Relaxed structures: Fm-3m Ag(111) on Fd-3m LaRh2(111)

13 cells of Ag(111) on 4 of LaRh2(111), with [4-1-3] along [10-1]; the film is strained by +3.6% and +3.6% in the plane and −2.7% along its normal. The learned potential PET-MAD placed the film on the substrate, for up to three pairs of terminations. DFT then relaxed up to 6 Å on each side of the interface, with the rest of the substrate held and the rest of the film rigid, and the same atoms of each slab alone.

The interface (Ag65La24Rh48), relaxed in r2SCAN+rVV10:
137
Lattice="10.7876 0 0 -5.3938 9.3423 0 0 0 38.4" pbc="T T F"
La 0.008 3.122 7.329
La 5.402 3.122 7.329
La -2.688 7.793 7.329
La 2.705 7.793 7.329
Rh 1.336 0.762 8.774
Rh 4.074 0.768 8.781
Rh 6.73 0.762 8.774
Rh 9.467 0.768 8.781
Rh 2.703 3.136 8.78
Rh 8.097 3.136 8.78
Rh -1.36 5.433 8.774
Rh 1.377 5.439 8.781
Rh 4.033 5.433 8.774
Rh 6.771 5.439 8.781
Rh 0.006 7.807 8.78
Rh 5.4 7.807 8.78
La -0.001 3.112 10.526
La 5.393 3.112 10.526
La -2.698 7.784 10.526
La 2.696 7.784 10.526
Rh 2.698 1.554 10.902
Rh 8.092 1.554 10.902
Rh 0.001 6.225 10.902
Rh 5.395 6.225 10.902
La 2.694 4.67 11.523
La 8.088 4.67 11.523
La -0.003 9.341 11.523
La 5.391 9.341 11.523
Rh 2.697 0 13.162
Rh 8.091 0 13.162
Rh -1.348 2.336 13.162
Rh 1.348 2.336 13.162
Rh 4.045 2.336 13.162
Rh 6.742 2.336 13.162
Rh 0 4.671 13.162
Rh 5.394 4.671 13.162
Rh -4.045 7.007 13.162
Rh -1.348 7.007 13.162
Rh 1.348 7.007 13.162
Rh 4.045 7.007 13.162
La 10.786 0 14.834
La -2.694 4.669 14.809
La 2.704 4.674 14.835
La 0.003 9.339 14.835
Rh 0.031 3.137 15.35
Rh 5.389 3.078 15.351
Rh -2.735 7.81 15.352
Rh 2.696 7.789 15.386
La 8.114 1.537 15.946
La 2.704 1.557 15.903
La 0.016 6.248 15.941
La 5.378 6.223 15.942
Rh 0.025 1.609 17.538
Rh -1.318 3.912 17.502
Rh 4.088 3.86 17.542
Rh 6.754 3.862 17.492
Rh -2.713 6.237 17.491
Rh -1.386 8.545 17.53
Rh 5.397 1.51 17.575
Rh 1.399 3.908 17.57
Rh 2.783 6.254 17.62
Rh 1.337 8.494 17.622
Rh -4.075 8.592 17.578
Rh 3.999 8.606 17.622
La 2.697 1.563 19.233
La 7.871 1.754 19.316
La -0.057 5.959 19.311
La 5.667 6.31 19.309
Rh 8.078 4.683 19.643
Rh 10.552 0.257 19.7
Rh 2.955 4.758 19.701
Rh -0.118 9.087 19.7
Ag 2.71 7.782 20.28
Ag 6.664 3.774 21.841
Ag -1.206 3.925 21.846
Ag -2.789 6.376 21.84
Ag 0.944 1.928 21.852
Ag 3.848 2.934 21.859
Ag 5.821 8.343 21.95
Ag -2.135 9.238 21.867
Ag 6.034 0.929 21.96
Ag 9.036 0.943 21.986
Ag 1.577 4.821 21.966
Ag 4.343 5.758 21.976
Ag 0.053 7.398 21.979
Ag 6.037 6.738 24.149
Ag 1.488 0.356 24.175
Ag 4.341 1.159 24.183
Ag 7.335 1.898 24.152
Ag -0.618 2.487 24.191
Ag 2.219 3.219 24.181
Ag 5.13 3.989 24.187
Ag -2.707 4.691 24.173
Ag 0.087 5.442 24.155
Ag 2.937 6.134 24.225
Ag -1.845 7.599 24.191
Ag 1.121 8.425 24.218
Ag 4.001 8.844 24.217
Ag 7.682 0.151 26.459
Ag -0.201 0.87 26.459
Ag 2.703 1.589 26.459
Ag 5.607 2.307 26.459
Ag 8.512 3.026 26.459
Ag 0.628 3.744 26.459
Ag 3.533 4.463 26.459
Ag 6.437 5.182 26.459
Ag -1.446 5.9 26.459
Ag 1.458 6.619 26.459
Ag 4.363 7.338 26.459
Ag -3.521 8.056 26.459
Ag -0.616 8.775 26.459
Ag 6.026 0.63 28.742
Ag 8.93 1.348 28.742
Ag 1.047 2.067 28.742
Ag 3.951 2.785 28.742
Ag 6.855 3.504 28.742
Ag -1.028 4.223 28.742
Ag 1.877 4.941 28.742
Ag 4.781 5.66 28.742
Ag -3.102 6.379 28.742
Ag -0.198 7.097 28.742
Ag 2.706 7.816 28.742
Ag 5.611 8.535 28.742
Ag -2.273 9.253 28.742
Ag 1.46 0.391 31.024
Ag 4.364 1.109 31.024
Ag 7.268 1.828 31.024
Ag -0.615 2.547 31.024
Ag 2.29 3.265 31.024
Ag 5.194 3.984 31.024
Ag -2.689 4.703 31.024
Ag 0.215 5.421 31.024
Ag 3.119 6.14 31.024
Ag 6.024 6.859 31.024
Ag -1.859 7.577 31.024
Ag 1.045 8.296 31.024
Ag 3.949 9.014 31.024

The strained slab of Fm-3m Ag(111) alone (Ag65), relaxed in r2SCAN+rVV10:
65
Lattice="10.7876 0 0 -5.3938 9.3423 0 0 0 22.4" pbc="T T F"
Ag 5.997 0.618 6.681
Ag 8.901 1.336 6.682
Ag 1.019 2.054 6.682
Ag 3.922 2.773 6.682
Ag 6.825 3.493 6.683
Ag -1.054 4.21 6.683
Ag 1.848 4.929 6.682
Ag 4.753 5.647 6.682
Ag -3.13 6.366 6.682
Ag -0.227 7.085 6.682
Ag 2.677 7.804 6.682
Ag 5.584 8.523 6.682
Ag -2.3 9.24 6.682
Ag 1.433 0.371 8.932
Ag 4.337 1.09 8.932
Ag 7.242 1.807 8.931
Ag -0.642 2.526 8.932
Ag 2.261 3.246 8.932
Ag 5.166 3.964 8.932
Ag 8.07 4.683 8.931
Ag 0.188 5.402 8.932
Ag 3.091 6.121 8.932
Ag 5.996 6.839 8.932
Ag -1.887 7.557 8.932
Ag 1.017 8.277 8.932
Ag 3.922 8.995 8.931
Ag 7.666 0.138 11.197
Ag -0.217 0.857 11.197
Ag 2.687 1.576 11.197
Ag 5.591 2.294 11.197
Ag 8.496 3.013 11.197
Ag 0.612 3.732 11.197
Ag 3.517 4.45 11.197
Ag 6.421 5.169 11.197
Ag -1.462 5.888 11.197
Ag 1.442 6.606 11.197
Ag 4.346 7.325 11.197
Ag -3.537 8.043 11.197
Ag -0.632 8.762 11.197
Ag 6.009 0.617 13.48
Ag 8.914 1.335 13.48
Ag 1.03 2.054 13.48
Ag 3.935 2.773 13.48
Ag 6.839 3.491 13.48
Ag -1.044 4.21 13.48
Ag 1.86 4.929 13.48
Ag 4.765 5.647 13.48
Ag -3.119 6.366 13.48
Ag -0.214 7.085 13.48
Ag 2.69 7.803 13.48
Ag 5.595 8.522 13.48
Ag -2.289 9.24 13.48
Ag 1.444 0.378 15.762
Ag 4.348 1.097 15.762
Ag 7.252 1.815 15.762
Ag -0.631 2.534 15.762
Ag 2.273 3.253 15.762
Ag 5.178 3.971 15.762
Ag -2.705 4.69 15.762
Ag 0.199 5.408 15.762
Ag 3.103 6.127 15.762
Ag 6.008 6.846 15.762
Ag -1.876 7.564 15.762
Ag 1.029 8.283 15.762
Ag 3.933 9.002 15.762

The interface (Ag65La24Rh48), relaxed in r2SCAN+rVV10:
137
Lattice="10.7876 0 0 -5.3938 9.3423 0 0 0 38.4" pbc="T T F"
Rh 0.007 0 7.373
Rh 5.4 0 7.373
Rh -2.69 4.672 7.373
Rh 2.703 4.672 7.373
La 0 3.104 7.6
La 5.394 3.104 7.6
La -2.697 7.775 7.6
La 2.697 7.775 7.6
Rh 1.365 0.775 9.411
Rh 4.032 0.78 9.407
Rh 6.759 0.775 9.411
Rh 9.426 0.78 9.407
Rh 2.696 3.092 9.403
Rh 8.089 3.092 9.403
Rh -1.332 5.446 9.411
Rh 4.062 5.446 9.411
Rh 1.335 5.451 9.407
Rh 6.729 5.451 9.407
Rh -0.001 7.764 9.403
Rh 5.393 7.764 9.403
La -0.002 3.107 11.003
La 5.392 3.107 11.003
La -2.699 7.778 11.003
La 2.695 7.778 11.003
Rh 2.698 1.551 11.613
Rh 8.092 1.551 11.613
Rh 0.001 6.222 11.613
Rh 5.395 6.222 11.613
La 2.695 4.665 12.141
La 8.089 4.665 12.141
La -0.002 9.336 12.141
La 5.392 9.336 12.141
Rh 2.697 0 13.815
Rh 8.091 0 13.815
Rh -1.348 2.336 13.815
Rh 1.348 2.336 13.815
Rh 4.045 2.336 13.815
Rh 6.742 2.336 13.815
Rh 0 4.671 13.815
Rh 5.394 4.671 13.815
Rh -4.045 7.007 13.815
Rh -1.348 7.007 13.815
Rh 1.348 7.007 13.815
Rh 4.045 7.007 13.815
La 5.392 0.009 15.43
La -0.029 0.067 15.415
La 2.659 4.627 15.424
La -2.634 4.678 15.419
Rh 5.38 3.141 15.984
Rh -2.708 7.78 15.979
Rh 2.709 7.782 15.982
Rh -0.011 3.113 16.125
La 5.401 6.233 16.374
La 2.676 1.529 16.597
La 8.076 1.613 16.598
La 0.056 6.232 16.599
Rh 5.394 1.6 18.125
Rh 4.027 3.943 18.132
Rh 6.753 3.902 18.087
Rh -2.711 6.206 18.114
Rh 2.692 6.262 18.134
Rh -4.03 8.581 18.099
Rh -1.361 8.567 18.096
Rh 1.372 8.573 18.111
Rh 4.096 8.601 18.081
Rh -1.401 3.812 18.346
Rh 1.302 4.019 18.29
Rh 0.125 1.565 18.352
La 5.372 6.247 19.536
La 8.474 1.107 19.895
La 2.892 2.113 19.888
La -0.572 6.149 19.893
Ag 5.391 0.005 20.254
Ag 6.551 3.553 20.781
Ag -3.703 8.598 20.798
Ag 2.484 6.517 20.863
Ag 0.311 1.498 21.794
Ag -1.586 3.653 21.77
Ag 1.232 4.197 21.798
Ag 4.089 4.52 21.918
Ag -3.284 5.946 21.901
Ag 4.568 8.212 21.93
Ag 5.08 1.78 22.202
Ag -1.425 8.203 22.191
Ag 1.688 8.717 22.202
Ag 7.409 4.011 24.021
Ag 2.446 5.585 24.025
Ag 5.379 6.23 24.006
Ag -4.509 9.105 24.048
Ag 9.527 1.904 24.094
Ag 1.663 2.65 24.103
Ag -0.455 4.795 24.1
Ag 0.335 7.564 24.242
Ag 3.667 0.582 24.253
Ag 6.742 1.196 24.252
Ag 4.542 3.395 24.309
Ag -2.536 6.923 24.298
Ag 3.345 8.384 24.308
Ag 9.955 0.249 26.456
Ag 2.071 0.968 26.456
Ag 4.976 1.686 26.456
Ag 7.88 2.405 26.456
Ag -0.003 3.124 26.456
Ag 2.901 3.842 26.456
Ag 5.806 4.561 26.456
Ag -2.078 5.279 26.456
Ag 0.827 5.998 26.456
Ag 3.731 6.717 26.456
Ag -4.152 7.435 26.456
Ag -1.248 8.154 26.456
Ag 1.657 8.873 26.456
Ag 5.394 0.009 28.739
Ag 8.298 0.727 28.739
Ag 0.415 1.446 28.739
Ag 3.319 2.164 28.739
Ag 6.224 2.883 28.739
Ag -1.659 3.602 28.739
Ag 1.245 4.321 28.739
Ag 4.149 5.039 28.739
Ag 7.054 5.758 28.739
Ag -0.83 6.476 28.739
Ag 2.075 7.195 28.739
Ag 4.979 7.914 28.739
Ag -2.904 8.632 28.739
Ag 3.732 0.488 31.022
Ag 6.637 1.207 31.022
Ag 9.541 1.926 31.022
Ag 1.658 2.644 31.022
Ag 4.562 3.363 31.022
Ag 7.467 4.082 31.022
Ag -0.417 4.8 31.022
Ag 2.488 5.519 31.022
Ag 5.392 6.238 31.022
Ag -2.491 6.956 31.022
Ag 0.413 7.675 31.022
Ag 3.318 8.394 31.022
Ag -4.566 9.112 31.022
